Relaxed point defects in MgRh2S4 (Fd-3m)

Each is one defect in a periodic cell, named by the atoms that it adds and removes. Nearby atoms may have rearranged, and its site needn't be the most stable one. Unless it was free, the lattice is the bulk crystal's, which may come from another functional.

One S vacancy (Mg8Rh16S31, charge +2), relaxed in r2SCAN+rVV10:
55
Lattice="0 0 10.0828 0 -10.0828 0 10.0828 0 0" pbc="T T T"
Rh 5.054 -10.078 0.002
Rh 7.552 -7.554 0.018
Rh 0.005 -5.03 0
Rh 2.535 -2.531 0.029
S 7.42 -9.928 0.153
S 5.158 -7.711 0.16
S 2.378 -4.939 0.151
S 0.162 -2.672 0.164
Mg 1.044 -9.032 1.049
Mg 6.312 -3.773 1.278
S 5.158 -9.921 2.369
S 7.352 -7.721 2.361
S 0.164 -4.918 2.368
S 2.365 -2.723 2.361
Rh 7.552 -10.063 2.527
Rh 5.042 -7.552 2.529
Rh 2.539 -5.032 2.533
Rh 0.021 -2.531 2.531
S 4.874 -5.213 2.68
S 7.731 -2.356 2.684
S 9.917 -0.168 2.707
Mg 8.802 -6.274 3.807
Mg 3.814 -1.3 3.805
S 4.874 -7.402 4.868
S 2.674 -5.204 4.877
S 9.939 -2.366 4.898
S 7.712 -0.14 4.903
Rh 2.539 -7.548 5.049
Rh 5.045 -5.041 5.041
Rh 7.571 -2.514 5.049
Rh 0.005 -10.081 5.051
S 2.378 -9.929 5.14
S 0.165 -7.713 5.163
S 7.41 -4.877 5.203
S 5.209 -2.679 5.21
Mg 6.313 -8.803 6.308
Mg 1.271 -3.768 6.313
S 0.162 -9.917 7.41
S 2.365 -7.72 7.357
S 5.209 -4.871 7.403
S 7.408 -2.673 7.408
Rh 2.535 -10.053 7.548
Rh 0.021 -7.55 7.549
Rh 7.571 -5.033 7.567
Rh 5.048 -2.511 7.569
S 7.731 -7.398 7.726
S 9.94 -5.183 7.715
S 2.683 -2.35 7.732
S 4.908 -0.144 7.713
Mg 3.814 -6.276 8.781
Mg 8.819 -1.28 8.801
S 9.917 -7.374 9.913
S 7.711 -5.178 9.941
S 4.908 -2.368 9.937
S 2.7 -0.171 9.908

One S vacancy (Mg8Rh16S31, charge -2), loosely relaxed in r2SCAN+rVV10:
55
Lattice="0 0 10.0828 0 -10.0828 0 10.0828 0 0" pbc="T T T"
Rh 7.569 -7.565 0.019
Rh 2.528 -2.545 0.02
S 7.414 -9.939 0.142
S 5.179 -7.728 0.127
S 2.359 -4.947 0.13
S 0.158 -2.678 0.152
Mg 6.269 -3.809 1.298
Mg 1.718 -8.44 1.643
S 5.179 -9.955 2.353
S 7.443 -7.71 2.371
S 0.118 -4.889 2.37
S 2.378 -2.701 2.368
Rh 7.568 -10.061 2.515
Rh 4.88 -7.605 2.476
Rh 2.493 -5.1 2.535
Rh 0.022 -2.506 2.516
S 4.805 -5.275 2.637
S 10.005 -0.08 2.643
S 7.72 -2.356 2.657
Mg 8.826 -6.32 3.761
Mg 3.777 -1.279 3.757
S 4.805 -7.445 4.807
S 2.624 -5.235 4.847
S 9.939 -2.368 4.878
S 7.699 -0.135 4.889
Rh 2.493 -7.547 4.981
Rh 5.015 -5.077 5.006
Rh 7.56 -2.522 5.029
Rh 10.066 -0.001 5.024
S 2.359 -9.951 5.133
S 0.118 -7.711 5.192
S 7.405 -4.907 5.173
S 5.181 -2.691 5.177
Mg 6.27 -8.784 6.272
Mg 1.271 -3.785 6.297
S 0.158 -9.93 7.403
S 2.377 -7.713 7.378
S 5.181 -4.904 7.391
S 7.418 -2.675 7.406
Rh 2.528 -10.061 7.535
Rh 5.036 -2.532 7.549
Rh 0.022 -7.565 7.575
Rh 7.56 -5.052 7.558
S 7.72 -7.424 7.725
S 9.939 -5.204 7.713
S 2.662 -2.355 7.726
S 4.893 -0.155 7.694
Mg 3.777 -6.324 8.802
Mg 8.848 -1.249 8.832
S 7.698 -5.191 9.946
S 4.893 -2.387 9.926
S 10.006 -7.438 10
S 2.646 -0.093 9.988
Rh 10.066 -5.057 10.08
Rh 5.033 -0.018 10.064

One S vacancy (Mg8Rh16S31, charge -1, atomic moments summing to 0.9 μB), loosely relaxed in r2SCAN+rVV10:
55
Lattice="0 0 10.0828 0 -10.0828 0 10.0828 0 0" pbc="T T T"
Rh 7.567 -7.566 0.018
Rh 2.524 -2.537 0.01
S 7.415 -9.935 0.146
S 5.179 -7.722 0.131
S 2.369 -4.926 0.137
S 0.157 -2.679 0.151
Mg 6.278 -3.805 1.287
Mg 1.641 -8.475 1.607
S 5.179 -9.95 2.359
S 7.411 -7.711 2.371
S 0.122 -4.893 2.369
S 2.377 -2.714 2.36
Rh 7.567 -10.064 2.514
Rh 4.878 -7.587 2.494
Rh 2.492 -5.111 2.534
Rh 0.024 -2.511 2.514
S 4.814 -5.261 2.646
S 9.993 -0.092 2.648
S 7.727 -2.359 2.657
Mg 8.813 -6.318 3.762
Mg 3.783 -1.284 3.763
S 4.814 -7.436 4.82
S 2.638 -5.237 4.844
S 9.938 -2.366 4.876
S 7.706 -0.143 4.884
Rh 2.492 -7.547 4.97
Rh 5.016 -5.067 5.014
Rh 7.562 -2.525 5.03
Rh 10.075 -0.002 5.027
S 2.37 -9.944 5.155
S 0.122 -7.712 5.188
S 7.403 -4.904 5.177
S 5.188 -2.688 5.185
Mg 6.278 -8.794 6.276
Mg 1.266 -3.786 6.294
S 0.157 -9.93 7.402
S 2.378 -7.721 7.368
S 5.189 -4.896 7.393
S 7.414 -2.677 7.404
Rh 2.525 -10.071 7.544
Rh 0.024 -7.567 7.57
Rh 7.562 -5.052 7.556
Rh 5.04 -2.526 7.555
S 7.727 -7.424 7.722
S 9.938 -5.205 7.715
S 2.667 -2.36 7.721
S 4.892 -0.153 7.702
Mg 3.783 -6.317 8.797
Mg 8.843 -1.25 8.83
S 7.706 -5.196 9.938
S 4.892 -2.379 9.928
S 9.993 -7.433 9.989
S 2.65 -0.098 9.983
Rh 10.075 -5.054 10.079
Rh 5.038 -0.012 10.069

One Mg vacancy (Mg7Rh16S32, charge -2), relaxed in r2SCAN+rVV10:
55
Lattice="0 0 10.0828 0 -10.0828 0 10.0828 0 0" pbc="T T T"
S 7.432 -9.935 0.146
S 2.375 -4.91 0.147
S 5.182 -7.719 0.154
S 0.155 -2.662 0.154
Mg 6.301 -3.779 1.259
S 5.182 -9.927 2.361
S 7.424 -7.719 2.36
S 0.157 -4.903 2.36
S 2.367 -2.663 2.361
Rh 5.023 -7.557 2.525
Rh 2.529 -5.067 2.522
Rh 10.08 -2.501 2.523
Rh 7.585 -0.008 2.521
S 2.656 -7.434 2.647
S 9.955 -0.137 2.647
S 4.892 -5.198 2.67
S 7.719 -2.37 2.671
Mg 8.867 -6.346 3.736
Mg 3.751 -1.23 3.735
S 4.892 -7.41 4.883
S 2.672 -5.193 4.888
S 9.932 -2.37 4.882
S 7.714 -0.153 4.887
Rh 2.529 -7.558 5.015
Rh 5.046 -5.042 5.038
Rh 7.561 -2.525 5.038
Rh -0.001 -0.009 5.015
S 2.375 -9.934 5.17
S 0.157 -7.72 5.179
S 7.43 -4.907 5.174
S 5.183 -2.664 5.18
Mg 6.301 -8.823 6.3
Mg 1.26 -3.779 6.3
S 0.156 -9.926 7.419
S 2.367 -7.72 7.418
S 5.184 -4.9 7.416
S 7.423 -2.665 7.416
Rh 10.079 -7.557 7.581
Rh 7.563 -5.043 7.557
Rh 5.046 -2.525 7.556
Rh 2.527 -0.007 7.58
S 7.718 -7.411 7.71
S 9.933 -5.198 7.71
S 2.678 -2.369 7.712
S 4.891 -0.158 7.712
Mg 3.751 -6.346 8.851
Mg 8.866 -1.229 8.851
S 9.955 -7.433 9.945
S 7.713 -5.193 9.929
S 4.891 -2.369 9.923
S 2.648 -0.129 9.951
Rh 7.586 -7.559 10.071
Rh 10.081 -5.066 10.071
Rh 2.527 -2.501 10.073
Rh 5.022 -0.007 10.074

One Mg vacancy (Mg7Rh16S32, charge -1, atomic moments summing to 0.8 μB), relaxed in r2SCAN+rVV10:
55
Lattice="0 0 10.0828 0 -10.0828 0 10.0828 0 0" pbc="T T T"
Rh 0.008 -5.072 0.007
S 7.427 -9.939 0.142
S 0.157 -2.664 0.143
S 5.186 -7.72 0.154
S 2.379 -4.915 0.155
Mg 6.293 -3.78 1.256
S 5.186 -9.926 2.36
S 7.414 -7.718 2.363
S 0.159 -4.898 2.37
S 2.371 -2.657 2.353
Rh 5.015 -7.557 2.523
Rh 2.524 -5.063 2.529
Rh 0.004 -2.495 2.506
Rh 7.591 -0.006 2.513
S 2.657 -7.432 2.649
S 4.887 -5.199 2.673
S 7.719 -2.37 2.665
S 9.939 -0.142 2.656
Mg 8.844 -6.334 3.747
Mg 3.765 -1.237 3.743
S 4.887 -7.408 4.881
S 2.674 -5.187 4.894
S 9.94 -2.361 4.873
S 7.715 -0.148 4.885
Rh 0.007 -10.073 5.009
Rh 2.524 -7.551 5.017
Rh 5.047 -5.041 5.04
Rh 7.57 -2.522 5.035
S 2.378 -9.925 5.165
S 0.159 -7.71 5.183
S 7.428 -4.901 5.18
S 5.194 -2.667 5.182
Mg 6.293 -8.824 6.301
Mg 1.257 -3.778 6.302
S 0.157 -9.938 7.417
S 2.371 -7.728 7.424
S 5.194 -4.899 7.414
S 7.42 -2.672 7.409
Rh 0.004 -7.575 7.586
Rh 7.57 -5.046 7.558
Rh 5.046 -2.526 7.554
Rh 2.523 -0.014 7.579
S 7.72 -7.416 7.711
S 9.94 -5.207 7.72
S 2.68 -2.373 7.708
S 4.885 -0.161 7.714
Mg 3.765 -6.337 8.843
Mg 8.845 -1.244 8.837
S 9.938 -7.425 9.939
S 7.716 -5.196 9.933
S 4.885 -2.367 9.919
S 2.647 -0.127 9.954
Rh 7.592 -7.568 10.075
Rh 2.522 -2.502 10.067
Rh 5.016 -0.006 10.074

One Rh vacancy (Mg8Rh15S32, charge -3), relaxed in r2SCAN+rVV10:
55
Lattice="0 0 10.0828 0 -10.0828 0 10.0828 0 0" pbc="T T T"
S 7.418 -9.943 0.137
S 5.196 -7.719 0.144
S 2.37 -4.89 0.142
S 0.144 -2.67 0.143
Mg 6.237 -3.84 1.244
Mg 1.275 -8.801 1.278
S 5.196 -9.936 2.361
S 7.422 -7.701 2.378
S 0.149 -4.884 2.361
S 2.378 -2.658 2.378
Rh 5.044 -7.558 2.522
Rh 2.526 -5.037 2.522
Rh 10.082 -2.519 2.517
Rh 7.566 0.001 2.515
S 4.883 -5.2 2.597
S 2.684 -7.399 2.681
S 7.703 -2.38 2.656
S 9.94 -0.145 2.668
Mg 8.848 -6.245 3.836
Mg 3.847 -1.246 3.838
S 4.884 -7.478 4.88
S 2.581 -5.198 4.881
S 9.933 -2.362 4.882
S 7.712 -0.144 4.887
Rh 2.527 -7.556 5.043
Rh 7.557 -2.525 5.035
Rh 0 0.001 5.04
S 2.37 -9.937 5.189
S 0.151 -7.72 5.195
S 7.505 -4.883 5.196
S 5.199 -2.603 5.196
Mg 6.235 -8.836 6.238
Mg 1.233 -3.839 6.241
S 0.144 -9.936 7.41
S 2.379 -7.701 7.422
S 7.399 -2.683 7.398
S 5.199 -4.883 7.473
Rh -0.001 -7.562 7.559
Rh 7.557 -5.046 7.554
Rh 5.039 -2.525 7.554
Rh 2.52 0 7.56
S 7.703 -7.424 7.699
S 9.932 -5.197 7.719
S 2.66 -2.381 7.699
S 4.888 -0.147 7.716
Mg 3.85 -6.24 8.835
Mg 8.809 -1.281 8.799
S 9.94 -7.412 9.933
S 7.712 -5.193 9.935
S 4.888 -2.364 9.933
S 2.664 -0.14 9.939
Rh 7.565 -7.565 10.08
Rh 0 -5.041 10.081
Rh 2.519 -2.518 10.081
Rh 5.041 0 10.08

One Rh vacancy (Mg8Rh15S32, charge -2, atomic moments summing to 0.8 μB), relaxed in r2SCAN+rVV10:
55
Lattice="0 0 10.0828 0 -10.0828 0 10.0828 0 0" pbc="T T T"
S 7.417 -9.941 0.138
S 0.144 -2.671 0.144
S 5.197 -7.72 0.157
S 2.368 -4.887 0.155
Mg 6.256 -3.822 1.223
Mg 1.277 -8.799 1.281
S 5.197 -9.922 2.36
S 7.431 -7.703 2.376
S 0.161 -4.883 2.359
S 2.378 -2.65 2.377
Rh 5.06 -7.539 2.541
Rh 2.542 -5.022 2.542
Rh 0.001 -2.518 2.516
Rh 7.566 0 2.514
S 4.89 -5.193 2.574
S 7.705 -2.379 2.648
S 2.694 -7.389 2.69
S 9.939 -0.147 2.668
Mg 8.864 -6.263 3.817
Mg 3.827 -1.225 3.82
S 4.891 -7.504 4.886
S 2.565 -5.19 4.889
S 9.922 -2.361 4.88
S 7.716 -0.157 4.885
Rh 7.54 -2.544 5.019
Rh 0 0 5.038
Rh 2.543 -7.538 5.058
S 2.368 -9.924 5.193
S 0.162 -7.721 5.197
S 7.519 -4.891 5.188
S 5.193 -2.577 5.19
Mg 6.256 -8.857 6.257
Mg 1.219 -3.82 6.26
S 0.144 -9.935 7.409
S 2.379 -7.702 7.429
S 7.39 -2.692 7.387
Rh 7.54 -5.06 7.536
S 5.192 -4.889 7.501
Rh 5.024 -2.544 7.536
Rh 2.516 -10.082 7.563
Rh 0 -7.564 7.561
S 7.705 -7.432 7.7
S 9.922 -5.2 7.718
S 2.652 -2.379 7.701
S 4.886 -0.16 7.717
Mg 8.806 -1.283 8.797
Mg 3.828 -6.259 8.854
S 9.939 -7.412 9.932
S 7.715 -5.195 9.922
S 4.886 -2.363 9.919
S 2.666 -0.141 9.939
Rh 7.566 -7.565 10.079
Rh 0 -5.041 10.08
Rh 2.517 -2.516 10.08
Rh 5.042 0 10.08

One interstitial S atom (Mg8Rh16S33, charge -2), relaxed in r2SCAN+rVV10:
57
Lattice="0 0 10.0828 0 -10.0828 0 10.0828 0 0" pbc="T T T"
Rh 5.035 -10.074 -0.001
Rh 7.549 -7.549 0.001
S 5.032 -5.037 0.006
S 7.411 -9.925 0.148
S 5.17 -7.76 0.132
S 2.325 -4.901 0.13
S 0.147 -2.666 0.156
Mg 1.259 -8.8 1.239
Mg 6.345 -3.71 1.316
S 5.189 -9.916 2.364
S 7.402 -7.689 2.367
S 0.147 -4.875 2.365
S 2.379 -2.666 2.365
Rh 7.563 -10.058 2.525
Rh 5.035 -7.543 2.51
Rh 2.52 -5.034 2.516
Rh 0.011 -2.503 2.528
S 2.669 -7.4 2.654
S 4.9 -5.165 2.726
S 7.736 -2.332 2.701
S 9.94 -0.131 2.671
Mg 8.811 -6.273 3.767
Mg 3.803 -1.264 3.767
S 4.881 -7.397 4.883
S 2.658 -5.182 4.891
S 9.94 -2.362 4.902
S 7.7 -0.125 4.907
Rh 10.077 -10.076 5.04
Rh 2.507 -7.559 5.023
Rh 5.034 -5.032 5.041
Rh 7.563 -2.508 5.058
S 2.37 -9.941 5.173
S 0.129 -7.707 5.18
S 7.41 -4.885 5.19
S 5.189 -2.667 5.198
Mg 6.268 -8.802 6.312
Mg 1.259 -3.793 6.315
S 0.129 -9.935 7.409
S 2.334 -7.734 7.38
S 5.17 -4.899 7.358
S 7.401 -2.665 7.427
Rh 10.061 -7.561 7.554
Rh 7.548 -5.031 7.566
Rh 5.034 -2.521 7.571
Rh 2.506 -0.008 7.555
S 7.692 -7.4 7.715
S 9.921 -5.19 7.714
S 2.669 -2.377 7.714
S 4.881 -0.148 7.716
Mg 3.727 -6.353 8.759
Mg 8.811 -1.265 8.842
S 9.922 -7.4 9.925
S 4.898 -2.307 9.948
S 2.658 -0.14 9.932
S 7.744 -5.164 9.951
Rh 10.076 -5.033 10.081
Rh 2.52 -2.516 10.08

One interstitial S atom (Mg8Rh16S33, charge -1, atomic moments summing to 0.7 μB), loosely relaxed in r2SCAN+rVV10:
57
Lattice="0 0 10.0828 0 -10.0828 0 10.0828 0 0" pbc="T T T"
Rh 5.038 -10.079 0
Rh 7.553 -7.547 0.006
S 5.035 -5.055 0.022
S 2.29 -4.904 0.127
S 7.41 -9.924 0.152
S 5.177 -7.759 0.153
S 0.148 -2.663 0.155
Mg 1.255 -8.806 1.242
Mg 6.382 -3.711 1.318
S 5.193 -9.925 2.368
S 7.401 -7.693 2.372
S 0.147 -4.875 2.366
S 2.378 -2.673 2.356
Rh 7.566 -10.06 2.526
Rh 5.035 -7.561 2.527
Rh 2.515 -5.039 2.513
Rh 0.012 -2.505 2.525
S 2.668 -7.406 2.66
S 4.891 -5.186 2.72
S 7.743 -2.328 2.702
S 9.94 -0.133 2.672
Mg 8.814 -6.277 3.772
Mg 3.787 -1.263 3.767
S 4.877 -7.402 4.892
S 2.659 -5.186 4.891
S 9.939 -2.359 4.897
S 7.704 -0.128 4.904
Rh 10.076 -10.074 5.04
Rh 2.504 -7.561 5.026
Rh 5.031 -5.034 5.045
Rh 7.564 -2.506 5.052
S 2.366 -9.938 5.176
S 0.13 -7.707 5.183
S 7.406 -4.881 5.193
S 5.19 -2.664 5.187
Mg 6.283 -8.801 6.312
Mg 1.253 -3.787 6.308
S 0.131 -9.931 7.407
S 2.327 -7.736 7.376
S 5.178 -4.866 7.381
S 7.403 -2.656 7.418
Rh 10.058 -7.559 7.554
Rh 7.553 -5.022 7.569
Rh 5.036 -2.505 7.554
Rh 2.505 -0.004 7.554
S 7.692 -7.39 7.722
S 9.922 -5.189 7.712
S 2.668 -2.369 7.705
S 4.879 -0.138 7.712
Mg 3.688 -6.357 8.763
Mg 8.816 -1.258 8.837
S 9.922 -7.4 9.924
S 4.892 -2.327 9.915
S 2.663 -0.144 9.93
S 7.779 -5.161 9.952
Rh 10.076 -5.031 10.08
Rh 2.517 -2.521 10.071

One interstitial Mg atom (Mg9Rh16S32, charge +2), loosely relaxed in r2SCAN+rVV10:
57
Lattice="0 0 10.0828 0 -10.0828 0 10.0828 0 0" pbc="T T T"
Rh 5.036 -10.051 0.011
Mg 4.786 -4.78 0.004
S 5.168 -7.65 0.14
S 2.371 -4.982 0.069
S 7.412 -9.894 0.17
S 0.183 -2.661 0.164
Mg 1.243 -8.817 1.239
Mg 6.628 -3.636 1.507
S 5.206 -9.881 2.379
S 7.403 -7.657 2.364
S 0.168 -4.867 2.365
S 2.41 -2.682 2.356
Rh 7.583 -10.011 2.545
Rh 5.041 -7.533 2.514
Rh 2.527 -5.042 2.489
Rh 0.056 -2.49 2.542
S 2.678 -7.403 2.626
S 4.938 -5.149 2.613
S 9.958 -0.121 2.686
S 7.831 -2.228 2.798
Mg 8.827 -6.276 3.791
Mg 3.802 -1.255 3.779
S 2.651 -5.195 4.845
S 4.864 -7.397 4.865
S 9.955 -2.351 4.912
S 7.722 -0.113 4.921
Rh 10.081 -10.078 5.041
Rh 2.488 -7.576 4.981
Rh 5.024 -5.025 5.039
Rh 7.579 -2.488 5.101
S 2.359 -9.954 5.163
S 0.116 -7.724 5.165
S 7.403 -4.865 5.215
S 5.199 -2.657 5.238
Mg 6.272 -8.822 6.289
Mg 1.251 -3.793 6.303
S 2.233 -7.822 7.285
S 0.118 -9.95 7.396
Rh 10.015 -7.579 7.535
S 5.143 -4.925 7.461
S 7.402 -2.677 7.455
Rh 2.49 -0.047 7.539
Rh 7.531 -5.042 7.571
Rh 5.044 -2.521 7.588
S 7.66 -7.405 7.715
S 9.884 -5.206 7.701
S 2.684 -2.403 7.722
S 4.869 -0.168 7.716
Mg 3.646 -6.63 8.581
Mg 8.823 -1.249 8.84
S 9.892 -7.405 9.906
S 2.658 -0.181 9.922
S 7.639 -5.165 9.952
S 4.979 -2.363 9.997
Rh 7.541 -7.54 10.081
Rh 10.051 -5.035 10.069
Rh 2.542 -2.54 10.081

One interstitial Mg atom (Mg9Rh16S32, charge +1, atomic moments summing to 0.8 μB), relaxed in r2SCAN+rVV10:
57
Lattice="0 0 10.0828 0 -10.0828 0 10.0828 0 0" pbc="T T T"
Rh 5.036 -10.07 0
Rh 2.534 -2.528 0.004
S 5.145 -7.637 0.097
S 2.453 -4.935 0.1
S 7.415 -9.889 0.161
S 0.182 -2.662 0.166
Mg 1.243 -8.813 1.229
Mg 6.528 -3.559 1.513
S 5.2 -9.879 2.367
S 7.396 -7.654 2.359
S 0.178 -4.865 2.366
S 2.408 -2.67 2.364
Rh 7.58 -10.01 2.544
Rh 5.035 -7.524 2.493
Rh 2.529 -5.031 2.504
Rh 0.054 -2.486 2.544
S 2.673 -7.393 2.621
S 4.925 -5.13 2.607
S 9.955 -0.113 2.684
S 7.831 -2.232 2.798
Mg 8.828 -6.265 3.78
Mg 3.811 -1.251 3.78
S 4.869 -7.4 4.848
S 2.652 -5.194 4.856
S 9.955 -2.35 4.918
S 7.713 -0.109 4.923
Rh 10.077 -10.077 5.041
Rh 2.489 -7.577 4.977
Rh 5.032 -5.032 5.037
Rh 7.58 -2.488 5.104
S 2.357 -9.957 5.158
S 0.114 -7.72 5.164
S 7.413 -4.871 5.221
S 5.198 -2.664 5.236
Mg 6.259 -8.816 6.299
Mg 1.244 -3.803 6.304
S 2.237 -7.832 7.283
S 0.115 -9.951 7.397
Rh 10.017 -7.577 7.537
S 5.137 -4.945 7.466
S 7.396 -2.675 7.46
Rh 2.49 -0.058 7.538
Rh 7.536 -5.038 7.574
Rh 5.036 -2.541 7.591
S 7.662 -7.398 7.718
S 9.886 -5.2 7.712
S 2.676 -2.413 7.725
S 4.872 -0.186 7.715
Mg 3.564 -6.551 8.591
Mg 8.826 -1.253 8.852
S 9.889 -7.4 9.914
S 2.655 -0.175 9.921
S 7.609 -5.137 9.979
S 4.935 -2.42 9.997
Rh 7.538 -7.537 10.079
Mg 5.024 -4.991 10.052
Rh 10.075 -5.031 10.08

One interstitial Rh atom (Mg8Rh17S32, charge +3), loosely relaxed in r2SCAN+rVV10:
57
Lattice="0 0 10.0828 0 -10.0828 0 10.0828 0 0" pbc="T T T"
Rh 5.023 -10.081 0.028
Rh 10.06 -5.022 0.013
S 5.197 -7.717 0.143
S 2.416 -4.933 0.109
S 7.399 -9.944 0.167
S 0.074 -2.664 0.153
Mg 1.206 -8.816 1.265
Rh 4.176 -3.772 1.263
Mg 6.714 -3.796 1.285
S 7.395 -7.705 2.349
S 5.19 -9.907 2.378
S 0.077 -4.884 2.372
S 2.389 -2.635 2.408
Rh 7.557 -10.057 2.537
Rh 5.024 -7.551 2.491
Rh 10.058 -2.524 2.511
Rh 2.417 -5.1 2.582
S 2.647 -7.442 2.684
S 4.941 -5.254 2.737
S 7.745 -2.289 2.747
S 9.925 -0.156 2.681
Mg 8.797 -6.355 3.829
Mg 3.808 -1.205 3.833
S 4.881 -7.399 4.879
S 2.639 -5.196 4.928
S 9.924 -2.356 4.88
S 7.713 -0.126 4.911
Rh 10.081 -10.077 5.043
Rh 2.51 -7.561 5.042
Rh 5.024 -5.01 5.041
Rh 7.557 -2.5 5.062
S 2.36 -9.917 5.203
S 0.155 -7.723 5.208
S 7.399 -4.87 5.175
S 5.19 -2.66 5.214
Mg 6.283 -8.815 6.306
Mg 1.206 -3.772 6.302
S 0.154 -9.913 7.398
S 2.356 -7.727 7.395
S 5.197 -4.894 7.404
S 7.394 -2.688 7.413
Rh 7.559 -5.054 7.539
Rh 2.509 -10.08 7.56
Rh 0 -7.559 7.561
Rh 5.023 -2.547 7.571
S 7.723 -7.424 7.696
S 9.928 -5.197 7.717
S 2.646 -2.355 7.679
S 4.88 -0.159 7.722
Mg 3.81 -6.365 8.756
Mg 8.793 -1.21 8.766
S 9.929 -7.402 9.923
S 7.756 -5.256 9.862
S 4.931 -2.299 9.865
S 2.638 -0.11 9.925
Rh 2.416 -2.457 10.022
Rh 7.559 -7.579 10.065

One interstitial Rh atom (Mg8Rh17S32, charge +1), loosely relaxed in r2SCAN+rVV10:
57
Lattice="0 0 10.0828 0 -10.0828 0 10.0828 0 0" pbc="T T T"
S 7.422 -9.96 0.136
S 5.202 -7.716 0.132
S 2.32 -4.907 0.124
S 0.074 -2.686 0.126
Mg 1.238 -8.835 1.239
Mg 6.73 -3.816 1.265
Rh 4.294 -3.725 1.303
S 5.201 -9.943 2.335
S 7.416 -7.714 2.329
S 0.075 -4.906 2.345
S 2.305 -2.675 2.353
Rh 7.569 -10.068 2.51
Rh 5.051 -7.587 2.487
Rh 2.463 -5.103 2.543
Rh 10.061 -2.521 2.512
S 2.667 -7.467 2.665
S 4.855 -5.291 2.744
S 7.737 -2.308 2.722
S 9.935 -0.161 2.66
Mg 3.815 -1.309 3.723
Mg 8.83 -6.353 3.786
S 4.904 -7.438 4.871
S 2.662 -5.226 4.913
S 9.936 -2.371 4.871
S 7.727 -0.142 4.888
Rh 2.537 -7.594 5.029
Rh 5.05 -5.055 5.035
Rh 7.57 -2.52 5.045
Rh 0.018 -0.012 5.021
S 2.396 -9.962 5.152
S 0.178 -7.738 5.176
S 7.422 -4.894 5.153
S 5.202 -2.696 5.172
Mg 6.308 -8.832 6.281
Mg 1.238 -3.793 6.279
S 0.178 -9.939 7.377
S 2.387 -7.724 7.391
S 5.203 -4.898 7.398
S 7.416 -2.702 7.4
Rh 0.018 -7.583 7.53
Rh 7.57 -5.072 7.514
Rh 5.052 -2.543 7.529
Rh 2.537 -0.003 7.52
S 2.668 -2.367 7.646
S 7.735 -7.443 7.67
S 9.939 -5.224 7.678
S 4.904 -0.159 7.675
Mg 3.793 -6.295 8.818
Mg 8.828 -1.247 8.764
S 7.738 -5.27 9.843
S 4.852 -2.286 9.823
S 9.94 -7.436 9.89
S 2.662 -0.118 9.888
Rh 7.57 -7.599 10.042
Rh 10.07 -5.073 10.042
Rh 2.461 -2.488 10.008
Rh 5.05 -10.08 10.058

One interstitial Rh atom (Mg8Rh17S32, charge +2, atomic moments summing to 0.9 μB), loosely relaxed in r2SCAN+rVV10:
57
Lattice="0 0 10.0828 0 -10.0828 0 10.0828 0 0" pbc="T T T"
S 7.419 -9.961 0.139
S 5.206 -7.722 0.126
S 2.372 -4.925 0.107
S 0.082 -2.684 0.128
Mg 1.228 -8.834 1.241
Rh 4.249 -3.765 1.264
Mg 6.73 -3.81 1.257
S 5.203 -9.935 2.343
S 7.412 -7.718 2.327
S 0.082 -4.903 2.347
S 2.356 -2.664 2.368
Rh 7.569 -10.073 2.511
Rh 5.044 -7.581 2.479
Rh 2.452 -5.107 2.55
Rh 10.064 -2.531 2.501
S 2.663 -7.463 2.663
S 4.881 -5.291 2.743
S 7.747 -2.309 2.722
S 9.936 -0.167 2.659
Mg 8.822 -6.363 3.794
Mg 3.816 -1.261 3.771
S 4.898 -7.431 4.866
S 2.658 -5.218 4.912
S 9.936 -2.372 4.864
S 7.727 -0.144 4.887
Rh 2.529 -7.585 5.024
Rh 5.047 -5.044 5.032
Rh 7.57 -2.52 5.041
Rh 0.015 -0.012 5.02
S 2.384 -9.947 5.168
S 0.172 -7.74 5.181
S 7.419 -4.893 5.152
S 5.203 -2.689 5.18
Mg 6.305 -8.833 6.281
Mg 1.228 -3.791 6.281
S 0.172 -9.934 7.375
S 2.377 -7.735 7.38
S 5.206 -4.904 7.392
S 7.412 -2.704 7.395
Rh 0.016 -7.58 7.535
Rh 7.572 -5.072 7.515
Rh 5.045 -2.552 7.534
Rh 2.529 -0.008 7.529
S 7.736 -7.443 7.671
S 9.94 -5.22 7.687
S 2.664 -2.369 7.651
S 4.899 -0.165 7.684
Mg 3.803 -6.341 8.773
Mg 8.82 -1.238 8.753
S 7.752 -5.274 9.839
S 4.88 -2.288 9.824
S 9.94 -7.427 9.895
S 2.658 -0.12 9.896
Rh 7.572 -7.598 10.041
Rh 2.452 -2.481 10.007
Rh 10.066 -5.057 10.057
Rh 5.047 -0.001 10.07

S in place of one Mg atom (Mg7Rh16S33, charge +2), relaxed in r2SCAN+rVV10:
56
Lattice="0 0 10.0828 0 -10.0828 0 10.0828 0 0" pbc="T T T"
Rh 7.548 -7.575 0.026
Rh 0 -5.043 0.027
S 7.45 -9.939 0.145
S 5.172 -7.746 0.113
S 2.365 -4.941 0.146
S 0.169 -2.669 0.113
Mg 6.291 -3.783 1.278
S 0.741 -8.328 1.747
S 5.17 -9.968 2.336
S 2.394 -2.663 2.335
S 7.333 -7.702 2.382
S 0.124 -4.827 2.383
Rh 7.547 -10.059 2.509
Rh 4.974 -7.612 2.469
Rh 2.482 -5.039 2.509
Rh 0.036 -2.468 2.469
S 4.86 -5.229 2.649
S 7.737 -2.352 2.647
S 2.65 -7.349 2.731
S 9.86 -0.137 2.724
Mg 8.828 -6.323 3.76
Mg 3.794 -1.288 3.787
S 4.859 -7.434 4.852
S 2.655 -5.184 4.898
S 9.943 -2.35 4.85
S 7.691 -0.147 4.897
Rh -0.001 -10.056 5.038
Rh 2.481 -7.573 5.042
Rh 5.039 -5.062 5.02
Rh 7.57 -2.53 5.019
S 2.364 -9.937 5.14
S 7.417 -4.906 5.177
S 5.209 -2.702 5.18
S 0.123 -7.7 5.256
Mg 6.291 -8.804 6.3
Mg 1.228 -3.783 6.3
S 0.169 -9.97 7.413
S 2.394 -7.748 7.417
S 5.209 -4.903 7.381
S 7.412 -2.703 7.38
Rh 5.049 -2.541 7.542
Rh 0.037 -7.613 7.614
Rh 7.571 -5.064 7.553
Rh 2.533 -0.028 7.554
S 7.738 -7.436 7.732
S 9.944 -5.233 7.733
S 2.677 -2.391 7.692
S 4.898 -0.171 7.692
Mg 3.794 -6.296 8.794
Mg 8.805 -1.289 8.794
S 9.865 -7.36 9.949
S 7.692 -5.187 9.936
S 4.898 -2.39 9.912
S 2.712 -0.205 9.876
Rh 2.533 -2.528 10.055
Rh 5.036 -0.027 10.056
